Relaxed structures from a DFT study of interstitial Y in Si (Fd-3m)

They can include metastable forms and reference structures, such as a clean host or a free molecule. Learned potentials proposed many of the starting structures, and made any amorphous part.

A periodic cell (Si256Y, net moment 1 μB), relaxed in HSE06:
257
Lattice="-10.8781 10.8781 10.8781 10.8781 -10.8781 10.8781 10.8781 10.8781 -10.8781" pbc="T T T"
Si 8.268 10.869 -8.167
Si 6.918 9.441 -6.637
Si 16.314 5.439 -5.44
Si 8.243 8.072 -5.354
Si 5.459 10.859 -5.268
Si 4.075 4.077 -4.077
Si 14.953 4.081 -4.081
Si 6.782 6.772 -4.051
Si 12.24 6.8 -4.079
Si 9.543 9.532 -4.053
Si 4.094 14.983 -4.053
Si 4.053 9.492 -4.033
Si 6.829 12.265 -4.033
Si 5.436 2.719 -2.719
Si 10.875 2.72 -2.72
Si 2.718 5.439 -2.718
Si 8.159 5.425 -2.705
Si 13.596 5.44 -2.719
Si 5.434 8.147 -2.698
Si 10.891 8.158 -2.705
Si 2.706 10.874 -2.699
Si 8.172 10.883 -2.697
Si 5.443 13.611 -2.699
Si 2.718 16.33 -2.706
Si 4.079 1.359 -1.359
Si 1.362 4.079 -1.359
Si 6.794 4.071 -1.351
Si 12.236 4.08 -1.361
Si 9.517 6.8 -1.356
Si 6.798 9.519 -1.356
Si 4.079 12.238 -1.355
Si 1.36 14.957 -1.357
Si 4.076 6.786 -1.344
Si 1.348 9.516 -1.345
Si 5.438 0.002 0.003
Si 2.72 2.719 0.001
Si 8.155 2.715 0.001
Si 13.594 2.724 0.002
Si 5.437 5.432 0.01
Si 10.877 5.439 0.001
Si 0.013 5.453 0
Si 2.721 8.16 0.005
Si 8.157 8.16 0.002
Si -0.007 10.878 0.008
Si 5.437 10.877 0.004
Si 2.72 13.597 0.003
Si 8.153 13.592 0.005
Si 0 16.317 0
Si 12.204 1.373 1.335
Si 17.796 1.521 1.282
Si 14.931 4.125 1.334
Si -1.326 20.377 1.34
Si 4.08 -1.36 1.36
Si 9.514 -1.36 1.36
Si 1.363 1.36 1.361
Si 6.797 1.359 1.362
Si -1.335 4.105 1.374
Si 4.078 4.075 1.366
Si 9.509 4.084 1.357
Si 1.367 6.807 1.366
Si 6.795 6.801 1.361
Si 12.226 6.813 1.358
Si -1.364 9.519 1.365
Si 4.079 9.519 1.362
Si 9.514 9.523 1.361
Si 1.36 12.236 1.361
Si 6.794 12.235 1.362
Si -1.356 14.953 1.357
Si 4.082 14.955 1.361
Si 1.369 17.668 1.358
Si 5.438 -2.717 2.722
Si 2.721 -0.002 2.718
Si 8.155 -0.001 2.719
Si 13.474 -0.046 2.674
Y 16.299 0.019 2.738
Si 0.014 2.727 2.723
Si 5.438 2.716 2.721
Si 10.863 2.725 2.716
Si 16.338 2.891 2.701
Si 2.724 5.443 2.722
Si 8.154 5.442 2.719
Si -2.706 5.461 2.725
Si 13.584 5.46 2.716
Si 0.007 8.169 2.722
Si 5.438 8.161 2.72
Si 10.871 8.167 2.72
Si 2.721 10.88 2.72
Si 8.155 10.879 2.721
Si 0.001 13.595 2.719
Si 5.437 13.594 2.721
Si -2.718 16.304 2.717
Si 2.725 16.312 2.72
Si 0.018 19.028 2.717
Si 4.079 -4.079 4.079
Si 1.363 -1.359 4.08
Si 6.797 -1.358 4.079
Si 12.204 -1.385 4.093
Si -1.334 1.377 4.097
Si 4.08 1.355 4.075
Si 9.513 1.359 4.079
Si -4.049 4.125 4.107
Si 1.368 4.086 4.082
Si 6.798 4.077 4.077
Si 12.212 4.105 4.064
Si -1.347 6.815 4.081
Si 4.082 6.801 4.08
Si 9.51 6.806 4.076
Si 1.363 9.525 4.08
Si 6.798 9.519 4.079
Si -1.362 12.239 4.077
Si 4.081 12.236 4.08
Si 9.516 12.235 4.081
Si 1.369 14.947 4.077
Si 6.792 14.953 4.081
Si -1.331 17.647 4.064
Si 14.873 1.489 4.209
Si 10.875 -5.44 5.44
Si 2.72 -2.719 5.439
Si 8.155 -2.719 5.435
Si 13.594 -2.718 5.444
Si 0.014 0.003 5.447
Si 5.438 0.001 5.436
Si 10.863 -0.004 5.445
Si -2.713 2.728 5.448
Si 2.721 2.712 5.432
Si 8.156 2.719 5.439
Si 0.001 5.441 5.438
Si 5.439 5.435 5.435
Si 10.865 5.452 5.441
Si -2.725 8.163 5.433
Si 2.719 8.159 5.437
Si 8.155 8.16 5.438
Si -0.004 10.88 5.436
Si 5.439 10.876 5.437
Si -2.721 13.597 5.439
Si 2.722 13.592 5.439
Si 8.157 13.597 5.438
Si 0.015 16.301 5.441
Si 13.517 2.803 5.523
Si -5.435 5.459 5.453
Si 6.794 -4.071 6.791
Si 12.236 -4.081 6.8
Si 4.078 -1.354 6.795
Si 9.509 -1.363 6.804
Si 12.212 1.344 6.825
Si 1.368 1.362 6.806
Si 6.798 1.357 6.797
Si -1.355 4.083 6.803
Si 4.082 4.065 6.785
Si 9.515 4.078 6.798
Si -4.077 6.814 6.809
Si 1.359 6.799 6.795
Si 6.8 6.791 6.793
Si 12.238 6.801 6.799
Si -6.796 9.52 6.797
Si -1.373 9.523 6.787
Si 4.078 9.518 6.795
Si 9.522 9.515 6.794
Si -4.086 12.239 6.795
Si 1.352 12.239 6.794
Si 6.797 12.237 6.795
Si -1.362 14.955 6.799
Si 8.159 -5.425 8.145
Si 2.716 5.416 8.136
Si -0.022 8.156 8.138
Si 5.439 8.152 8.143
Si 2.713 10.878 8.146
Si 8.16 10.875 8.146
Si 5.437 -2.71 8.152
Si 10.877 -2.719 8.159
Si 2.724 0.002 8.163
Si 8.154 -0.001 8.162
Si 0.001 2.718 8.161
Si 5.439 2.715 8.155
Si 10.865 2.721 8.172
Si -2.722 5.44 8.16
Si 8.159 5.438 8.158
Si -5.439 8.167 8.165
Si 10.878 8.158 8.159
Si -8.153 10.878 8.154
Si -2.729 10.88 8.151
Si 5.435 13.597 8.15
Si 6.782 -6.771 9.492
Si 4.076 -4.064 9.506
Si 9.517 -4.076 9.52
Si 1.367 -1.354 9.527
Si 6.795 -1.359 9.521
Si -1.347 1.361 9.535
Si 4.082 1.36 9.521
Si 9.51 1.356 9.526
Si -4.077 4.089 9.534
Si 1.359 4.075 9.519
Si 6.8 4.073 9.511
Si -6.795 6.806 9.526
Si -1.365 6.799 9.519
Si 4.09 6.76 9.48
Si 9.519 6.797 9.517
Si -9.509 9.516 9.51
Si -4.08 9.524 9.522
Si 1.324 9.529 9.484
Si 6.809 9.5 9.498
Si -1.373 12.239 9.506
Si 4.065 12.242 9.507
Si 8.243 -8.074 10.792
Si 2.616 8.052 10.772
Si 5.424 10.846 10.818
Si 5.434 -5.418 10.867
Si 2.721 -2.715 10.88
Si 8.157 -2.718 10.88
Si 0.007 0.002 10.889
Si 5.438 0 10.881
Si 2.719 2.717 10.879
Si 8.155 2.718 10.88
Si -5.439 5.445 10.887
Si -0.022 5.418 10.876
Si 5.439 5.423 10.872
Si -8.156 8.16 10.88
Si -2.723 8.159 10.879
Si 8.161 8.159 10.879
Si -10.86 10.876 10.87
Si -0.021 10.88 10.867
Si 3.905 9.386 12.106
Si 6.798 -4.076 12.239
Si 4.079 -1.358 12.239
Si 1.363 1.36 12.245
Si 6.798 1.359 12.239
Si -1.373 4.067 12.243
Si 4.078 4.075 12.238
Si -4.08 6.802 12.244
Si 1.324 6.764 12.249
Si 6.809 6.779 12.22
Si 5.437 -2.716 13.597
Si 2.721 0.001 13.6
Si 8.155 0.001 13.599
Si -0.004 2.716 13.6
Si 5.439 2.717 13.596
Si -2.729 5.432 13.6
Si 2.713 5.426 13.598
Si -0.021 8.147 13.6
Si 5.424 8.098 13.566
Si 4.079 -4.075 14.958
Si 1.36 -1.359 14.956
Si 6.794 -1.358 14.955
Si 4.081 1.36 14.955
Si 1.352 4.074 14.959
Si 6.797 4.075 14.957
Si -1.373 6.786 14.959
Si 4.065 6.787 14.962
Si 2.72 -2.717 16.317
Si 0.001 -0.001 16.315
Si 5.437 0.001 16.314
Si 2.722 2.719 16.312
Si 5.435 5.43 16.317
Si 1.369 1.357 17.667
Si -1.362 4.079 17.675
Si 0.015 2.721 19.021
Si -1.331 1.344 20.367

A periodic cell (Si256Y, net moment 3 μB), relaxed in HSE06:
257
Lattice="-10.8781 10.8781 10.8781 10.8781 -10.8781 10.8781 10.8781 10.8781 -10.8781" pbc="T T T"
Si 10.872 8.164 -8.16
Si 8.158 10.881 -8.159
Si 6.803 9.521 -6.799
Si 10.876 5.438 -5.44
Si 8.16 8.154 -5.445
Si 5.44 10.879 -5.441
Si 4.089 4.082 -4.071
Si 14.929 4.065 -4.051
Si 6.803 6.79 -4.088
Si 12.235 6.798 -4.08
Si 9.521 9.51 -4.09
Si 6.799 12.238 -4.083
Si 5.445 2.721 -2.715
Si 10.872 2.718 -2.715
Si 16.309 2.716 -2.703
Si 2.72 5.439 -2.718
Si 8.16 5.433 -2.724
Si 13.582 5.441 -2.704
Si 5.437 8.143 -2.735
Si 10.878 8.158 -2.721
Si 8.162 10.87 -2.736
Si 5.43 13.601 -2.736
Si 4.088 1.364 -1.351
Si 9.514 1.36 -1.357
Si 6.803 4.079 -1.357
Si 12.229 4.075 -1.351
Si 4.08 6.796 -1.359
Si 9.521 6.789 -1.368
Si 6.813 9.49 -1.388
Si 4.051 12.253 -1.388
Si 14.949 1.358 -1.35
Si 1.368 4.082 -1.35
Si 5.352 10.791 -0.087
Si -0.001 0.001 0.002
Si 5.442 0.003 0.003
Si 10.877 0.002 0.001
Si 16.32 0.003 0.003
Si 2.724 2.721 0.006
Si 8.158 2.72 0.003
Si 13.593 2.718 0.006
Si -0.003 5.436 0.003
Si 5.44 5.437 0.001
Si 10.875 5.436 0.003
Si 2.704 8.143 -0.002
Si 8.162 8.142 -0.009
Si -0.002 10.879 0.001
Si 2.703 13.601 -0.008
Si -0.003 16.314 0.003
Si 6.678 12.117 1.239
Si 9.537 9.487 1.34
Si 4.048 14.977 1.34
Si 9.518 -1.356 1.36
Si 14.966 -1.351 1.364
Si 20.392 -1.357 1.36
Si 4.071 -1.349 1.357
Si 1.357 1.364 1.36
Si 6.8 1.361 1.361
Si 12.235 1.36 1.364
Si 17.678 1.362 1.361
Si -1.362 4.078 1.361
Si 4.082 4.079 1.364
Si 9.517 4.078 1.361
Si 14.96 4.076 1.36
Si 1.351 6.79 1.364
Si 6.799 6.795 1.36
Si 12.246 6.789 1.357
Si -1.36 9.521 1.364
Si 4.051 9.49 1.374
Si 1.356 12.238 1.36
Si -1.361 14.956 1.361
Si 1.349 17.686 1.357
Si 5.431 -2.703 2.716
Si 10.886 -2.703 2.723
Si 16.323 -2.715 2.721
Si 2.715 0.006 2.718
Si 8.158 0.003 2.719
Si 13.602 0.006 2.721
Si -0.003 2.72 2.72
Si 5.442 2.72 2.72
Si 10.875 2.72 2.72
Si 16.32 2.72 2.72
Si -2.72 5.436 2.719
Si 2.715 5.433 2.721
Si 8.158 5.437 2.72
Si 13.602 5.433 2.718
Si 5.43 8.142 2.723
Si 10.886 8.142 2.716
Si -0.006 8.154 2.721
Si 8.159 10.763 2.719
Si -2.72 10.881 2.719
Si 2.703 10.87 2.723
Si -0.003 13.598 2.719
Si 5.324 13.598 2.719
Si -2.72 16.315 2.719
Si 2.703 16.326 2.716
Si 4.051 -4.051 4.065
Si 14.967 -4.071 4.082
Si 9.538 -4.048 4.098
Si 1.351 -1.351 4.075
Si 6.799 -1.356 4.079
Si 12.246 -1.349 4.082
Si -1.362 1.362 4.078
Si 4.082 1.36 4.075
Si 9.517 1.361 4.078
Si 14.96 1.364 4.079
Si -4.078 4.078 4.078
Si 1.357 4.076 4.079
Si 6.8 4.078 4.078
Si 12.235 4.079 4.075
Si -1.364 6.796 4.079
Si 4.071 6.789 4.082
Si 9.518 6.795 4.079
Si 1.349 9.51 4.082
Si 6.779 9.487 4.098
Si -1.361 12.24 4.078
Si 4.048 12.219 4.098
Si -4.078 14.956 4.078
Si 1.356 14.957 4.079
Si -1.36 17.674 4.075
Si 10.881 -5.436 5.442
Si 2.704 -2.704 5.44
Si 8.162 -2.703 5.447
Si 13.599 -2.718 5.439
Si -0.003 0.003 5.436
Si 5.44 0.002 5.438
Si 10.875 0.003 5.436
Si -2.72 2.72 5.436
Si 2.724 2.718 5.433
Si 8.158 2.72 5.436
Si 13.593 2.721 5.433
Si -5.436 5.436 5.436
Si -0.001 5.438 5.437
Si 5.442 5.436 5.436
Si 10.877 5.437 5.438
Si 8.155 8.142 5.448
Si -2.721 8.164 5.433
Si 2.718 8.158 5.439
Si -5.437 10.879 5.438
Si -0.003 10.881 5.436
Si 5.436 10.875 5.442
Si -2.72 13.598 5.436
Si 2.703 13.594 5.447
Si -5.437 16.314 5.436
Si 5.352 -5.352 5.526
Si 9.537 -6.779 6.83
Si 6.813 -4.051 6.827
Si 12.239 -4.077 6.801
Si 4.08 -1.357 6.798
Si 14.958 -1.359 6.796
Si 9.521 -1.349 6.807
Si 1.368 1.358 6.789
Si 6.803 1.36 6.796
Si 12.229 1.364 6.79
Si -1.36 4.079 6.795
Si 4.088 4.075 6.79
Si 9.514 4.079 6.796
Si 14.949 4.082 6.789
Si -4.082 6.808 6.789
Si 1.359 6.798 6.796
Si 6.796 6.789 6.807
Si 12.237 6.796 6.798
Si -6.796 9.519 6.798
Si -1.364 9.528 6.79
Si 4.077 9.517 6.801
Si 9.504 9.49 6.827
Si -4.079 12.242 6.796
Si 1.349 12.236 6.807
Si 6.779 12.219 6.83
Si -1.36 14.954 6.796
Si 13.582 -0.001 8.143
Si 0.008 2.716 8.142
Si -2.723 5.448 8.142
Si 2.735 5.441 8.143
Si 0.001 8.174 8.143
Si 10.886 -8.155 8.175
Si 8.162 -5.43 8.175
Si 5.437 -2.704 8.174
Si 10.878 -2.718 8.16
Si 2.721 0 8.157
Si 8.16 0.006 8.163
Si 5.445 2.718 8.154
Si 10.872 2.721 8.154
Si 8.157 5.433 8.163
Si 13.596 5.439 8.157
Si 10.879 8.143 8.174
Si -5.439 8.16 8.157
Si 5.439 8.158 8.16
Si -8.143 10.877 8.174
Si -2.721 10.884 8.154
Si 2.718 10.878 8.16
Si 8.155 10.87 8.175
Si 9.518 -9.518 9.522
Si 6.799 -6.799 9.522
Si 4.08 -4.08 9.521
Si 9.521 -4.071 9.529
Si 1.361 -1.361 9.517
Si 6.803 -1.351 9.527
Si 12.235 -1.359 9.519
Si -1.341 1.341 9.487
Si 4.089 1.358 9.51
Si 9.518 1.364 9.521
Si -4.099 4.099 9.487
Si 1.388 4.065 9.49
Si 6.799 4.076 9.521
Si 12.228 4.082 9.51
Si -6.801 6.801 9.517
Si -1.375 6.827 9.49
Si 4.082 6.798 9.519
Si 9.514 6.79 9.527
Si -9.519 9.519 9.521
Si -4.082 9.529 9.51
Si 1.359 9.521 9.519
Si 6.796 9.51 9.529
Si -2.72 2.72 10.763
Si 0.087 5.526 10.791
Si 8.158 -8.158 10.881
Si 5.44 -5.44 10.88
Si 2.72 -2.721 10.878
Si 8.16 -2.715 10.884
Si 0.003 -0.003 10.875
Si 5.442 0.003 10.881
Si 2.736 2.716 10.87
Si 8.158 2.72 10.881
Si -5.442 5.442 10.875
Si 5.441 5.438 10.879
Si -8.16 8.16 10.878
Si -2.723 8.176 10.87
Si 2.735 8.174 10.877
Si 8.157 8.154 10.884
Si -1.239 4.201 12.117
Si 6.803 -4.082 12.238
Si 4.089 -1.368 12.236
Si 1.391 1.341 12.219
Si 6.8 1.362 12.24
Si 4.083 4.079 12.238
Si -4.099 6.83 12.219
Si 6.799 6.796 12.242
Si 1.388 6.827 12.253
Si 5.445 -2.724 13.596
Si 2.736 -0.008 13.594
Y -2.72 2.72 13.598
Si 0.115 2.72 13.598
Si 5.441 2.72 13.598
Si 2.736 5.448 13.601
Si -2.72 5.555 13.598
Si 1.388 -1.388 14.943
Si 4.088 -4.088 14.953
Si 6.799 -1.357 14.953
Si 4.083 1.36 14.957
Si 1.391 4.099 14.977
Si -1.239 1.239 15.079
Si -4.201 4.2 15.079
Si 2.735 -2.735 16.319
Si 2.736 2.723 16.326
Si 0.087 -0.087 16.404
Si -2.72 2.72 16.433
Si 1.388 1.375 17.705

A periodic cell (Si256Y, charge +3), relaxed in DD-r2SCAN (8.5% exact exchange):
257
Lattice="-10.8755 10.8755 10.8755 10.8755 -10.8755 10.8755 10.8755 10.8755 -10.8755" pbc="T T T"
Si 8.148 8.149 -5.429
Si 6.788 6.79 -4.07
Si 12.219 6.758 -4.038
Si 9.486 9.487 -4.03
Si 6.757 12.22 -4.038
Si 10.877 2.713 -2.715
Si 8.16 5.438 -2.718
Si 13.603 5.415 -2.695
Si 10.882 8.146 -2.69
Si 5.436 8.161 -2.718
Si 8.145 10.883 -2.69
Si 5.414 13.604 -2.695
Si 9.518 1.357 -1.358
Si 6.803 4.079 -1.359
Si 4.077 6.804 -1.359
Si 12.229 4.068 -1.348
Si 9.511 6.789 -1.346
Si 6.787 9.512 -1.346
Si 4.067 12.23 -1.348
Si 2.834 2.835 -0.115
Si 10.875 0.001 0.001
Si 8.165 2.723 -0.003
Si 13.589 2.714 0.006
Si 10.877 5.435 0.007
Si 5.46 5.461 -0.009
Si 2.721 8.167 -0.003
Si 8.161 8.163 0.005
Si -0.001 10.876 0.001
Si 5.433 10.879 0.007
Si 2.713 13.591 0.006
Si 1.499 1.501 1.219
Si 17.624 1.389 1.331
Si 1.388 17.626 1.331
Si 9.52 -1.358 1.361
Si 14.936 -1.36 1.359
Si 6.814 1.362 1.359
Si 12.229 1.359 1.361
Si 4.117 4.118 1.376
Si 9.518 4.078 1.363
Si 14.94 4.088 1.356
Si 1.36 6.815 1.359
Si 6.807 6.808 1.365
Si 12.231 6.799 1.362
Si -1.359 9.521 1.361
Si 4.077 9.519 1.363
Si 9.516 9.518 1.365
Si 1.358 12.231 1.361
Si 6.797 12.233 1.362
Si 4.086 14.942 1.356
Si 10.875 -2.718 2.72
Y -0.001 0 2.72
Si 2.853 0.001 2.72
Si 8.166 0.001 2.72
Si 13.584 0.001 2.719
Si 18.896 0.001 2.719
Si 5.465 2.73 2.712
Si 10.875 2.719 2.719
Si 16.284 2.73 2.727
Si -0.001 2.854 2.719
Si 8.162 5.442 2.717
Si 13.587 5.442 2.722
Si 2.729 5.466 2.712
Si -0.001 8.167 2.72
Si 5.44 8.164 2.717
Si 10.875 8.158 2.72
Si -2.719 10.876 2.72
Si 2.717 10.876 2.719
Si 8.157 10.876 2.72
Si -0.001 13.585 2.719
Si 5.44 13.589 2.722
Si 2.729 16.286 2.727
Si -0.001 18.898 2.719
Si 9.518 -4.077 4.076
Si 6.814 -1.36 4.08
Si 12.23 -1.358 4.078
Si 17.624 -1.388 4.108
Si 4.125 1.389 4.108
Si 9.52 1.359 4.078
Si 14.936 1.362 4.08
Si 1.388 4.127 4.108
Si 6.809 4.088 4.083
Si 12.232 4.078 4.076
Si -1.362 6.815 4.08
Si 4.086 6.811 4.083
Si 9.518 6.798 4.077
Si 1.358 9.521 4.078
Si 6.797 9.52 4.077
Si -1.359 12.231 4.078
Si 4.077 12.233 4.076
Si 1.36 14.937 4.08
Si -1.39 17.626 4.108
Si 1.499 -1.5 4.22
Si -1.501 1.501 4.22
Si 10.877 -5.434 5.432
Si 8.165 -2.722 5.442
Si 13.589 -2.713 5.433
Si 5.465 -0.006 5.449
Si 10.875 0.001 5.438
Si 16.284 0.008 5.449
Si 2.726 2.727 5.446
Si 8.16 2.714 5.433
Si 13.584 2.723 5.442
Si 5.437 5.439 5.434
Si 10.872 5.435 5.432
Si -0.008 5.467 5.449
Si -2.723 8.167 5.442
Si 2.713 8.161 5.433
Si 8.152 8.154 5.429
Si -0.001 10.876 5.438
Si 5.433 10.874 5.432
Si -2.714 13.591 5.433
Si 2.721 13.586 5.442
Si 0.006 16.286 5.449
Si 2.834 -2.834 5.554
Si -0.001 0.001 5.573
Si -2.835 2.835 5.554
Si 6.803 -4.078 6.798
Si 12.229 -4.067 6.787
Si 9.518 -1.356 6.797
Si 14.94 -1.363 6.807
Si 4.117 -1.343 6.837
Si 1.388 1.389 6.845
Si 6.809 1.364 6.807
Si 12.232 1.357 6.797
Si -1.345 4.118 6.837
Si 4.086 4.087 6.806
Si 9.521 4.068 6.787
Si 14.947 4.079 6.798
Si -4.079 6.804 6.798
Si 1.363 6.811 6.807
Si 6.796 6.798 6.791
Si 12.238 6.789 6.785
Si -1.357 9.519 6.797
Si 4.067 9.522 6.787
Si 9.514 9.515 6.781
Si -4.069 12.23 6.787
Si 1.356 12.233 6.797
Si 6.787 12.24 6.785
Si -1.365 14.942 6.807
Si 4.077 14.948 6.798
Si 13.603 -5.414 8.134
Si 8.146 5.415 8.134
Si 5.414 8.148 8.134
Si 10.868 8.146 8.129
Si 8.145 10.869 8.129
Si -5.416 13.604 8.134
Si 8.16 -5.437 8.157
Si 5.46 -2.728 8.18
Si 10.877 -2.712 8.154
Si 2.729 -0.006 8.185
Si 8.162 -0.002 8.161
Si 13.587 0.003 8.161
Si -0.008 2.73 8.185
Si 5.438 2.715 8.158
Si 10.872 2.713 8.154
Si 2.714 5.439 8.158
Si 13.589 5.438 8.157
Si -2.729 5.461 8.18
Si -5.438 8.161 8.157
Si -0.003 8.164 8.161
Si -2.713 10.879 8.154
Si 2.712 10.874 8.154
Si 5.436 13.591 8.157
Si 6.788 -6.788 9.509
Si 12.219 -6.757 9.477
Si 4.077 -4.078 9.523
Si 9.511 -4.065 9.508
Si 1.36 -1.36 9.534
Si 6.807 -1.354 9.527
Si 12.231 -1.357 9.517
Si -1.362 1.362 9.534
Si 4.086 1.364 9.53
Si 9.518 1.358 9.517
Si -4.079 4.079 9.523
Si 1.363 4.088 9.53
Si 6.796 4.072 9.517
Si 12.238 4.066 9.508
Si -6.79 6.79 9.509
Si -1.355 6.808 9.527
Si 4.071 6.798 9.517
Si 9.531 6.758 9.477
Si -4.066 9.512 9.508
Si 1.356 9.52 9.517
Si 6.757 9.532 9.477
Si -6.759 12.22 9.477
Si 4.065 12.24 9.508
Si 8.04 8.042 10.761
Si 8.148 -8.148 10.868
Si 5.436 -5.437 10.88
Si 10.882 -5.409 10.865
Si 2.721 -2.722 10.886
Si 8.161 -2.714 10.881
Si -0.001 0.001 10.886
Si 5.44 -0.002 10.883
Si -2.723 2.723 10.886
Si 2.713 2.714 10.88
Si 8.152 2.71 10.873
Si -5.438 5.438 10.88
Si -0.003 5.442 10.883
Si 5.414 5.416 10.867
Si 10.868 5.41 10.865
Si -8.15 8.149 10.868
Si -2.716 8.163 10.881
Si 2.709 8.154 10.873
Si -5.411 10.883 10.865
Si 5.409 10.869 10.865
Si 9.375 9.376 12.095
Si 9.486 -6.749 12.206
Si 6.787 -4.065 12.231
Si 4.077 -1.356 12.238
Si 1.358 1.359 12.24
Si 6.797 1.358 12.239
Si -1.357 4.078 12.238
Si 4.067 4.068 12.241
Si 9.514 4.062 12.234
Si -4.066 6.789 12.231
Si 1.356 6.799 12.239
Si -6.75 9.487 12.206
Si 6.757 6.758 12.251
Si 8.145 -5.409 13.602
Si 5.433 -2.712 13.597
Si 2.717 0.001 13.595
Si -0.001 2.719 13.595
Si 5.433 2.713 13.593
Si -2.713 5.435 13.597
Si 2.712 5.435 13.593
Si 8.145 5.41 13.588
Si -5.411 8.146 13.602
Si 5.409 8.146 13.588
Si 6.757 -6.757 14.939
Si 4.067 -4.067 14.949
Si 1.358 -1.358 14.95
Si -1.359 1.359 14.95
Si -4.069 4.068 14.949
Si -6.759 6.758 14.939
Si 6.797 -1.356 14.952
Si 4.077 1.357 14.952
Si 1.356 4.078 14.952
Si 6.787 4.066 14.959
Si 4.065 6.789 14.959
Si 5.414 -5.414 16.323
Si 2.713 -2.713 16.31
Si -0.001 0.001 16.304
Si 5.44 0.003 16.308
Si -2.714 2.714 16.31
Si 2.721 2.723 16.304
Si -5.416 5.415 16.323
Si 5.436 5.438 16.31
Si 4.086 -1.363 17.661
Si 1.36 1.362 17.656
Si -1.365 4.088 17.661
Si 4.077 4.079 17.667
Si 2.729 0.008 19.005
Si 0.006 2.73 19.005
Si 1.388 -1.388 20.345
Si -1.39 1.389 20.345
Si -0.001 0.001 21.617
